Relaxed structures from a DFT study of F on O's site in a stack of amorphous Al2O3 between W(110) electrodes with 6.2 more O per nm²

They can include metastable forms and reference structures, such as a clean host or a free molecule. Learned potentials proposed many of the starting structures, and made any amorphous part.

A periodic cell (Al66FO112W80), relaxed in r2SCAN:
259
Lattice="10.3903 0 0 -0.9665 10.9352 0 0.2203 -0.4904 27.9733" pbc="T T T"
W 0.166 5.72 0.002
W 5.212 6.956 0.038
W 5.045 9.605 0.01
W 3.16 2.228 0.132
W 0.536 2.85 0.061
W 5.67 4.169 0.081
W 2.665 7.647 0.07
W 8.962 10.068 2.136
W 4.618 0.479 2.203
W 1.971 1.167 2.231
W 9.666 1.881 2.181
W 7.05 2.531 2.212
W 4.354 3.232 2.239
W 1.697 3.936 2.194
W 9.43 4.618 2.167
W 6.784 5.261 2.195
W 1.461 6.659 2.197
W 9.214 7.341 2.171
W 6.55 8.003 2.15
W 1.228 9.386 2.178
W 6.289 10.721 2.152
W 4.119 5.957 2.254
W 3.882 8.69 2.255
W 0.737 0.151 4.432
W 8.484 0.833 4.429
W 0.498 2.891 4.446
W 8.224 3.58 4.445
W 0.248 5.626 4.433
W 7.991 6.305 4.42
W 0.004 8.368 4.425
W 7.745 9.041 4.403
W 5.087 9.719 4.438
W 5.812 1.517 4.455
W 3.158 2.19 4.462
W 5.587 4.25 4.471
W 2.916 4.937 4.463
W 5.338 6.974 4.459
W 2.661 7.676 4.468
W 2.421 10.403 4.479
W 9.207 7.344 6.631
W 6.529 8.012 6.636
W 6.302 10.772 6.631
W 4.619 0.5 6.737
W 9.68 1.884 6.692
W 7.055 2.556 6.684
W 4.358 3.225 6.702
W 1.681 3.914 6.674
W 9.443 4.618 6.694
W 6.789 5.275 6.745
W 4.117 5.968 6.72
W 1.462 6.64 6.674
W 3.857 8.7 6.713
W 1.237 9.407 6.725
W 8.961 10.102 6.673
W 1.955 1.171 6.755
W 3.149 2.218 8.845
W -0.059 8.325 8.777
W 7.806 9.107 8.755
W 5.265 9.739 8.787
W 8.461 0.977 8.895
W 5.747 1.558 8.906
W 5.611 4.158 8.894
W 2.824 4.879 8.862
W 0.141 5.72 8.914
W 7.985 6.447 8.888
W 5.342 7.12 8.898
W 2.565 7.673 8.947
W 0.731 0.215 9.048
W 0.482 2.859 9.007
W 8.229 3.682 8.995
W 2.395 10.295 9.119
O 6.799 0.474 10.245
O 4.429 5.206 10.169
O 1.779 5.988 10.232
O 9.296 9.479 10.238
O 2.135 3.438 10.298
O 4.217 1.178 10.437
O 10.065 4.199 10.363
O 6.753 6.617 10.44
O 10.019 1.368 10.466
O 2.011 -0.142 10.589
O 7.065 3.839 10.582
O 2.673 8.885 10.876
Al 4.397 8.401 10.977
Al 1.081 4.372 11.601
Al 6.925 -0.02 11.9
Al 4.297 5.347 11.89
Al 1.232 9.607 11.906
Al 8.785 9.638 11.939
O 8.614 -0.015 12.242
Al 4.072 1.098 12.211
Al 6.866 6.882 12.21
O 4.945 6.981 12.191
O 8.254 8.028 12.243
O 5.295 9.331 12.226
Al 9.795 1.536 12.329
Al 7.279 3.971 12.394
O 0.8 2.765 12.537
O 5.432 4.227 12.547
O 0.722 7.99 12.512
O 2.753 5.28 12.692
O 0.351 5.578 12.71
O 8.009 5.581 12.655
O 8.355 2.56 12.751
Al 9.469 6.776 12.788
O 5.761 0.888 12.915
O -0.285 10.356 12.883
O 2.397 10.547 12.946
O 3.514 2.527 13.147
Al 1.783 6.719 13.154
Al 5.012 8.245 13.66
O 3.235 8.051 13.83
Al 1.878 2.533 13.879
Al 4.966 3.411 14.064
O 6.432 7.249 14.115
O 9.87 1.183 14.252
O 6.821 3.647 14.346
Al 2.469 9.522 14.419
Al 8.367 2.124 14.523
O 9.295 7.338 14.535
Al 5.783 0.36 14.646
Al 0.697 -0.093 14.771
O 5.427 9.594 14.826
O 2.046 1.132 14.977
O 1.535 6.567 15.014
O 0.872 9.293 15.079
O 4.868 1.969 15.184
O 1.506 3.712 15.191
O 4.163 4.643 15.215
Al 7.713 7.316 15.301
O 7.159 1.159 15.486
Al 2.447 5.159 15.471
Al 0.279 7.707 15.573
O 3.33 10.556 15.554
O 8.952 3.392 15.659
Al 7.508 4.362 15.805
Al 3.467 1.093 16.03
Al 0.139 3.542 16.386
O 7.914 5.939 16.378
O 7.362 8.638 16.461
Al 5.678 9.175 16.54
O -0.808 10.539 16.512
Al 6.08 2.003 16.76
O 6.166 3.773 16.799
Al 4.702 4.694 16.936
O 4.444 8.098 17.126
O 0.239 5.088 17.234
O 2.916 5.317 17.233
O -0.577 7.761 17.162
Al 8.765 9.221 17.403
O 4.401 1.774 17.472
O 0.403 2.269 17.455
F 2.46 0.425 17.559
Al 0.178 0.691 18.012
Al 9.13 6.099 17.953
O 5.355 10.243 17.952
O 7.165 1.763 18.109
O 5.257 5.802 18.172
Al 3.755 6.853 18.178
O 2.395 8.26 18.397
O 8.171 10.531 18.474
O 8.205 4.56 18.641
Al 1.482 5.237 18.613
Al 3.886 9.34 18.609
Al 3.493 1.171 18.821
Al 7.565 0.25 18.976
O 7.874 6.953 19.107
Al 7.716 2.988 19.31
Al 6.654 5.423 19.263
O 0.217 6.388 19.29
Al 0.973 8.034 19.446
O 2.91 6.024 19.557
O -0.117 9.334 19.61
O 4.114 -0.226 19.663
O 1.012 1.017 19.679
O 6.066 3.644 19.724
O 0.907 4.041 19.797
O 3.314 2.538 19.879
O 4.536 8.209 19.887
O 8.472 1.601 20.097
Al 1.578 2.553 20.372
O 6.132 10.5 20.627
Al 3.324 7.167 20.835
Al -0.087 10.556 20.845
Al 4.831 3.179 20.94
Al -0.201 5.184 20.852
Al 7.878 7.142 20.897
O 6.489 6 20.987
O 1.756 7.952 21.078
O 8.929 4.051 21.309
Al 5.483 8.947 21.31
Al 4.006 0.018 21.494
Al 8.302 0.603 21.527
O 9.459 6.759 21.542
O 9.803 -0.306 21.847
O 4.821 1.584 21.837
O 3.916 4.534 21.756
O 2.253 0.15 21.904
O 7.176 8.461 21.868
O 1.129 5.514 22.014
O 1.656 2.727 22.131
O 3.986 9.601 22.137
O 4.416 7.149 22.229
O 6.15 3.73 22.309
Al 5.401 5.514 22.383
Al 0.707 7.276 22.402
Al 7.904 3.483 22.548
Al 2.315 4.349 22.517
O 7.576 1.711 22.675
Al 8.482 9.136 23.139
O -0.104 8.663 23.177
Al 5.867 2.01 23.28
Al 1.502 1.326 23.405
Al 3.625 8.397 23.533
O 2.181 7.2 23.69
O 5.911 5.824 24.055
O 7.557 10.428 24.126
O 5.681 0.467 24.227
O 0.002 2.151 24.183
O 2.561 4.507 24.242
O 3.077 1.627 24.257
O 8.036 3.822 24.282
O 0.913 -0.085 24.426
O 8.147 7.788 24.358
O 5.289 8.62 24.355
O 2.527 9.647 24.381
O 5.273 3.12 24.614
O -0.112 5.331 24.656
Al 0.77 9.252 24.765
Al 5.931 10.256 24.834
Al 4.051 0.288 24.919
Al 9.7 3.616 24.945
Al 1.57 6.021 24.938
Al 6.517 7.287 24.928
Al 3.538 3.226 25.003
Al 9.74 0.568 25.103
Al 6.495 4.459 25.237
Al 9.216 6.705 25.42
O 0.433 7.583 25.545
O 7.63 5.851 25.848
O 8.654 1.587 26.154
O 5.105 4.875 26.531
O 8.761 10.199 26.529
O 6.862 -0.347 26.594
O 4.255 0.499 26.648
O 2.758 3.007 26.554
O 2.181 5.739 26.595
O 6.327 7.933 26.632
O 1.031 9.701 26.609
O 10.204 3.59 26.669
W 8.349 2.942 27.836
W 0.24 7.855 27.77
W 8.629 0.365 27.863
W 3.211 4.47 27.937
W 8.195 5.778 27.908
W 8.105 8.437 27.916
W 0.867 -0.229 27.964
W 5.94 1.014 27.958
W 2.64 9.77 27.956

A periodic cell (Al66FO112W80), relaxed in r2SCAN:
259
Lattice="10.3903 0 0 -0.9665 10.9352 0 0.2203 -0.4904 27.9733" pbc="T T T"
W 0.162 5.72 0.001
W 5.207 6.956 0.041
W 5.04 9.606 0.012
W 3.157 2.227 0.132
W 0.535 2.85 0.06
W 5.664 4.168 0.085
W 2.66 7.646 0.07
W 8.962 10.066 2.137
W 4.617 0.477 2.204
W 1.971 1.165 2.232
W 9.665 1.878 2.183
W 7.049 2.528 2.213
W 4.352 3.23 2.241
W 1.696 3.935 2.194
W 9.429 4.616 2.168
W 6.782 5.26 2.197
W 1.46 6.657 2.198
W 9.213 7.338 2.172
W 6.548 8.001 2.153
W 1.227 9.384 2.178
W 6.288 10.718 2.155
W 4.118 5.956 2.256
W 3.88 8.688 2.257
W 0.74 0.147 4.433
W 8.487 0.829 4.43
W 0.502 2.888 4.447
W 8.226 3.577 4.447
W 0.251 5.623 4.435
W 7.994 6.302 4.422
W 0.007 8.364 4.427
W 7.747 9.037 4.405
W 5.089 9.715 4.44
W 5.814 1.514 4.457
W 3.161 2.186 4.464
W 5.588 4.247 4.472
W 2.918 4.934 4.466
W 5.34 6.972 4.464
W 2.663 7.673 4.472
W 2.425 10.399 4.482
W 9.213 7.34 6.633
W 6.535 8.008 6.64
W 6.308 10.767 6.633
W 4.626 0.494 6.739
W 9.687 1.878 6.69
W 7.058 2.552 6.684
W 4.363 3.221 6.705
W 1.687 3.91 6.677
W 9.447 4.614 6.695
W 6.793 5.272 6.748
W 4.122 5.964 6.725
W 1.468 6.635 6.68
W 3.861 8.694 6.723
W 1.243 9.402 6.728
W 8.968 10.097 6.674
W 1.963 1.165 6.756
W 3.16 2.209 8.845
W -0.045 8.319 8.784
W 7.818 9.104 8.759
W 5.276 9.735 8.792
W 8.47 0.974 8.893
W 5.756 1.553 8.909
W 5.615 4.156 8.898
W 2.83 4.876 8.872
W 0.15 5.718 8.916
W 7.992 6.445 8.893
W 5.348 7.112 8.908
W 0.485 2.85 8.999
W 8.237 3.671 8.988
W 2.577 7.677 8.958
W 0.748 0.204 9.05
W 2.408 10.292 9.128
O 6.816 0.472 10.248
O 4.436 5.209 10.179
O 9.305 9.477 10.24
O 2.143 3.422 10.283
O 1.76 5.928 10.283
O 4.231 1.175 10.45
O 10.052 4.186 10.351
O 10.04 1.36 10.456
O 6.773 6.623 10.452
O 2.025 -0.159 10.601
O 7.071 3.847 10.576
O 2.702 8.883 10.889
Al 4.428 8.404 10.99
Al 1.082 4.399 11.566
Al 6.962 -0.026 11.899
Al 4.318 5.361 11.903
Al 1.268 9.602 11.932
Al 8.822 9.637 11.951
O 8.65 -0.014 12.246
Al 4.109 1.09 12.226
Al 6.902 6.888 12.222
O 4.975 6.988 12.207
O 5.334 9.329 12.243
Al 9.834 1.542 12.309
O 8.294 8.026 12.253
Al 7.3 3.974 12.381
O 0.832 2.777 12.5
O 5.45 4.236 12.548
O 0.759 7.982 12.53
O 8.396 2.568 12.717
O 0.385 5.573 12.727
O 8.04 5.58 12.665
O 2.811 5.297 12.763
Al 9.511 6.78 12.804
O 5.801 0.875 12.921
O -0.249 10.347 12.9
O 2.433 10.546 12.969
O 3.555 2.513 13.179
Al 1.817 6.719 13.194
Al 5.039 8.234 13.673
Al 1.885 2.558 13.859
O 3.264 8.067 13.861
Al 4.991 3.418 14.066
O 6.477 7.257 14.123
O 9.926 1.206 14.238
O 6.849 3.634 14.312
Al 8.423 2.148 14.482
O 9.344 7.35 14.55
Al 2.51 9.543 14.462
Al 5.847 0.33 14.648
Al 0.735 -0.08 14.795
O 5.439 9.566 14.859
O 2.074 1.16 14.962
O 1.583 6.564 15.051
O 0.908 9.304 15.107
O 4.978 1.938 15.193
O 1.496 3.729 15.165
O 4.171 4.509 15.304
Al 7.761 7.349 15.311
O 7.259 1.14 15.445
Al 2.495 5.132 15.48
O 8.97 3.433 15.605
Al 0.324 7.708 15.604
O 3.361 10.613 15.59
Al 7.532 4.423 15.736
Al 3.493 1.194 15.991
Al 0.14 3.57 16.36
O 7.949 5.967 16.379
O 7.409 8.656 16.48
Al 6.212 2.053 16.635
Al 5.7 9.11 16.562
O -0.75 10.563 16.56
O 6.289 3.784 16.773
Al 4.619 4.291 17.098
O 4.472 8.016 17.134
O 0.191 5.092 17.24
O -0.542 7.768 17.185
O 2.847 5.227 17.264
O 0.382 2.288 17.424
O 4.256 2.332 17.407
F 2.684 0.518 17.524
Al 8.818 9.233 17.453
O 5.328 10.201 17.931
Al 0.097 0.742 18.027
Al 9.108 6.086 17.955
O 7.025 1.71 18.126
Al 3.756 6.73 18.11
O 5.185 5.62 18.178
O 2.37 8.269 18.361
O 8.118 10.554 18.451
Al 1.448 5.221 18.607
Al 3.857 9.307 18.583
O 8.179 4.543 18.678
Al 3.645 1.345 18.769
Al 7.504 0.213 18.976
O 7.833 6.944 19.091
Al 7.646 2.965 19.284
Al 6.616 5.402 19.253
O 0.187 6.377 19.294
Al 0.939 8.031 19.395
O 2.878 6.041 19.546
O -0.171 9.332 19.549
O 4.182 -0.119 19.591
O 0.931 1.031 19.667
O 6.023 3.607 19.738
O 0.89 4.032 19.802
O 3.301 2.562 19.935
O 4.518 8.238 19.892
O 8.428 1.601 20.063
Al 1.551 2.539 20.378
O 6.111 10.498 20.633
Al 3.297 7.201 20.801
Al -0.117 10.554 20.804
Al -0.219 5.185 20.851
Al 7.846 7.134 20.885
Al 4.817 3.196 20.993
O 6.457 5.991 20.977
O 1.718 7.979 21.042
Al 5.452 8.949 21.317
Al 3.992 0.048 21.443
O 8.945 4.05 21.36
Al 8.284 0.613 21.508
O 9.43 6.768 21.531
O 9.78 -0.309 21.824
O 2.235 0.153 21.847
O 3.897 4.551 21.78
O 4.806 1.594 21.858
O 7.149 8.454 21.863
O 1.113 5.532 22.005
O 1.633 2.731 22.137
O 3.947 9.625 22.121
O 4.391 7.174 22.211
O 6.135 3.742 22.323
Al 5.374 5.538 22.384
Al 0.686 7.291 22.378
Al 2.287 4.36 22.515
Al 7.89 3.487 22.561
O 7.562 1.713 22.668
Al 8.459 9.133 23.126
O -0.126 8.667 23.171
Al 5.858 2.009 23.293
Al 1.481 1.332 23.399
Al 3.599 8.414 23.518
O 2.159 7.212 23.678
O 5.887 5.836 24.056
O 7.546 10.427 24.124
O 5.672 0.471 24.237
O -0.017 2.151 24.186
O 2.533 4.51 24.242
O 3.057 1.627 24.254
O 8.012 3.813 24.299
O 5.269 8.629 24.345
O 0.901 -0.082 24.416
O 8.128 7.789 24.352
O 2.509 9.653 24.38
O 5.252 3.123 24.62
O -0.131 5.333 24.657
Al 0.754 9.253 24.758
Al 5.92 10.257 24.835
Al 4.036 0.292 24.916
Al 9.685 3.618 24.947
Al 1.552 6.03 24.931
Al 6.498 7.296 24.925
Al 3.513 3.227 24.996
Al 9.728 0.567 25.099
Al 6.474 4.465 25.235
Al 9.198 6.707 25.412
O 0.416 7.585 25.541
O 7.615 5.852 25.849
O 8.647 1.585 26.159
O 5.102 4.877 26.537
O 8.757 10.2 26.527
O 6.858 -0.348 26.597
O 4.247 0.499 26.647
O 2.747 3.006 26.555
O 2.171 5.742 26.591
O 6.317 7.937 26.629
O 1.023 9.7 26.607
O 10.197 3.59 26.67
W 8.344 2.941 27.839
W 0.232 7.854 27.766
W 8.626 0.363 27.865
W 3.203 4.47 27.936
W 8.189 5.776 27.907
W 8.098 8.433 27.917
W 0.862 -0.229 27.962
W 5.936 1.012 27.959
W 2.634 9.767 27.955

A periodic cell (Al66FO112W80, net moment 1 μB), relaxed in r2SCAN:
259
Lattice="10.3903 0 0 -0.9665 10.9352 0 0.2203 -0.4904 27.9733" pbc="T T T"
W 5.224 6.962 0.035
W 5.06 9.609 0.007
W 3.171 2.231 0.122
W 0.551 2.856 0.058
W 5.685 4.169 0.08
W 2.681 7.646 0.068
W 6.563 8.008 2.147
W 8.975 10.074 2.135
W 4.631 0.486 2.199
W 1.983 1.175 2.228
W 9.677 1.887 2.179
W 7.062 2.534 2.21
W 4.366 3.237 2.233
W 1.708 3.943 2.187
W 9.442 4.624 2.164
W 6.796 5.267 2.19
W 1.471 6.667 2.192
W 9.227 7.346 2.17
W 1.24 9.394 2.175
W 6.3 10.727 2.152
W 4.13 5.963 2.251
W 3.893 8.696 2.253
W 0.747 0.161 4.431
W 8.494 0.842 4.429
W 0.508 2.9 4.445
W 8.233 3.588 4.444
W 0.257 5.634 4.429
W 8.001 6.312 4.418
W 0.013 8.377 4.423
W 7.754 9.048 4.402
W 5.096 9.727 4.436
W 5.821 1.525 4.455
W 3.168 2.199 4.459
W 5.597 4.256 4.467
W 2.926 4.945 4.458
W 5.349 6.981 4.458
W 2.669 7.687 4.463
W 2.431 10.413 4.477
W 9.212 7.354 6.629
W 6.535 8.021 6.635
W 6.307 10.782 6.633
W 4.626 0.512 6.738
W 9.687 1.895 6.691
W 7.062 2.566 6.688
W 4.368 3.233 6.702
W 1.691 3.924 6.671
W 9.45 4.628 6.696
W 6.798 5.284 6.75
W 4.126 5.98 6.71
W 1.47 6.652 6.667
W 3.866 8.713 6.708
W 1.244 9.419 6.723
W 8.965 10.114 6.672
W 1.963 1.183 6.753
W -0.06 8.34 8.772
W 7.807 9.115 8.752
W 5.268 9.752 8.792
W 8.458 0.994 8.902
W 5.75 1.564 8.92
W 3.157 2.234 8.852
W 5.616 4.171 8.895
W 2.843 4.896 8.852
W 0.15 5.737 8.9
W 7.984 6.462 8.897
W 5.331 7.128 8.906
W 2.579 7.696 8.939
W 0.73 0.232 9.038
W 0.493 2.876 9.004
W 8.232 3.689 9.009
W 2.401 10.313 9.117
O 4.446 5.25 10.156
O 1.808 6.056 10.17
O 9.288 9.496 10.221
O 6.793 0.461 10.255
O 2.143 3.474 10.286
O 10.02 1.385 10.449
O -0.305 4.223 10.352
O 6.751 6.653 10.436
O 4.216 1.208 10.454
O 2.007 -0.138 10.564
O 7.066 3.864 10.583
O 2.675 8.911 10.854
Al 4.391 8.407 11.004
Al 1.09 4.369 11.633
Al 6.923 -0.003 11.93
Al 4.293 5.348 11.89
Al 1.225 9.635 11.914
Al 8.792 9.648 11.938
O 8.619 -0.005 12.223
Al 4.082 1.128 12.245
Al 6.853 6.91 12.226
O 4.927 6.987 12.193
O 8.253 8.04 12.219
O 5.308 9.336 12.231
Al 9.808 1.527 12.34
Al 7.265 3.982 12.428
O 0.816 2.762 12.516
O 5.41 4.219 12.549
O 0.709 8.005 12.466
O 2.713 5.29 12.61
O 7.992 5.599 12.633
O 8.365 2.572 12.74
O 0.333 5.595 12.682
Al 9.453 6.785 12.783
O 5.761 0.896 12.941
O -0.284 10.395 12.853
O 2.39 10.573 12.927
Al 1.768 6.741 13.138
O 3.524 2.536 13.204
Al 4.998 8.269 13.689
O 3.216 8.099 13.81
Al 1.861 2.565 13.895
Al 4.968 3.444 14.124
O 6.44 7.284 14.096
O 9.882 1.195 14.245
O 6.818 3.683 14.338
Al 2.463 9.581 14.434
Al 8.389 2.148 14.517
O 9.293 7.341 14.52
Al 5.771 0.378 14.692
Al 0.71 -0.062 14.812
O 5.394 9.599 14.862
O 2.03 1.173 14.976
O 1.532 6.584 14.972
O 0.85 9.306 15.042
O 1.443 3.764 15.155
O 4.121 4.619 15.246
O 4.946 1.983 15.267
Al 7.716 7.324 15.3
O 7.23 1.13 15.451
Al 2.43 5.176 15.489
O 3.285 10.66 15.534
O 8.93 3.426 15.639
Al 0.281 7.713 15.559
Al 7.465 4.371 15.841
Al 3.439 1.281 16.049
Al 0.11 3.56 16.384
O 7.896 5.955 16.379
O 7.416 8.671 16.434
Al 5.726 9.167 16.566
O -0.743 10.56 16.564
Al 6.259 1.937 16.787
O 6.184 3.698 16.822
Al 4.51 4.304 17.058
O 0.189 5.096 17.236
O 2.802 5.411 17.224
O -0.552 7.76 17.153
O 4.504 8.082 17.15
O 3.646 2.71 17.307
O 0.331 2.275 17.44
Al 8.813 9.224 17.426
F 2.778 0.479 17.566
Al 9.115 6.1 17.943
O 5.441 10.228 17.974
Al 0.144 0.724 18.054
O 7.368 1.768 18.115
Al 3.765 6.784 18.099
O 5.166 5.613 18.157
O 2.43 8.287 18.406
O 8.2 10.501 18.509
Al 3.91 1.433 18.632
O 8.208 4.572 18.642
Al 1.484 5.242 18.587
Al 3.914 9.367 18.61
Al 7.617 0.242 19.016
O 7.849 6.96 19.072
Al 6.608 5.37 19.215
O 0.226 6.384 19.295
Al 7.827 3 19.376
Al 1.005 8.03 19.433
O 4.246 -0.103 19.604
O 2.92 6.047 19.553
O -0.108 9.307 19.616
O 0.953 1.027 19.688
O 6.124 3.565 19.757
O 0.967 4.028 19.788
O 4.577 8.259 19.909
O 3.429 2.5 19.951
O 8.535 1.585 20.155
Al 1.667 2.518 20.321
O 6.171 10.521 20.673
Al -0.185 5.17 20.816
Al 3.357 7.208 20.79
Al -0.07 10.562 20.815
Al 7.863 7.122 20.857
Al 4.874 3.164 20.983
O 6.468 5.981 20.951
O 1.77 7.949 21.081
O 8.918 4.032 21.245
Al 5.497 8.983 21.312
Al 4.037 0.067 21.41
O 9.442 6.736 21.53
Al 8.346 0.599 21.572
O 3.941 4.526 21.776
O 9.839 -0.336 21.872
O 2.278 0.146 21.881
O 4.865 1.586 21.897
O 7.179 8.437 21.867
O 1.111 5.494 22.025
O 1.683 2.71 22.104
O 3.984 9.633 22.132
O 4.404 7.153 22.231
O 6.177 3.743 22.343
Al 5.4 5.531 22.367
Al 0.706 7.26 22.373
Al 7.927 3.488 22.533
Al 2.323 4.337 22.483
O 7.618 1.719 22.716
Al 8.494 9.114 23.108
O -0.099 8.629 23.188
Al 5.906 2.011 23.306
Al 1.532 1.304 23.358
Al 3.622 8.406 23.498
O 2.174 7.206 23.701
O 5.921 5.838 24.051
O 7.577 10.414 24.127
O 0.026 2.141 24.176
O 2.562 4.495 24.225
O 5.709 0.476 24.261
O 3.086 1.618 24.257
O 8.064 3.838 24.274
O 0.941 -0.093 24.424
O 8.147 7.782 24.355
O 5.292 8.628 24.355
O 2.542 9.636 24.398
O 5.288 3.124 24.638
O -0.094 5.327 24.661
Al 0.786 9.236 24.742
Al 5.949 10.254 24.83
Al 4.067 0.283 24.904
Al 9.726 3.608 24.929
Al 1.596 5.998 24.912
Al 6.51 7.307 24.908
Al 3.54 3.213 24.977
Al 9.764 0.562 25.078
Al 6.504 4.475 25.203
Al 9.222 6.694 25.378
O 0.417 7.588 25.567
O 7.656 5.838 25.859
O 8.679 1.581 26.154
O 2.778 3.014 26.547
O 5.142 4.889 26.539
O 8.781 10.2 26.536
O 6.885 -0.35 26.599
O 4.263 0.497 26.646
O 2.192 5.744 26.589
O 6.342 7.927 26.631
O 1.042 9.681 26.623
O 10.204 3.595 26.669
W 0.244 7.862 27.743
W 8.364 2.938 27.832
W 8.642 0.364 27.859
W 3.225 4.472 27.929
W 8.217 5.779 27.898
W 8.116 8.434 27.918
W 0.883 -0.228 27.964
W 5.953 1.013 27.952
W 0.406 5.236 27.97
W 2.655 9.775 27.957
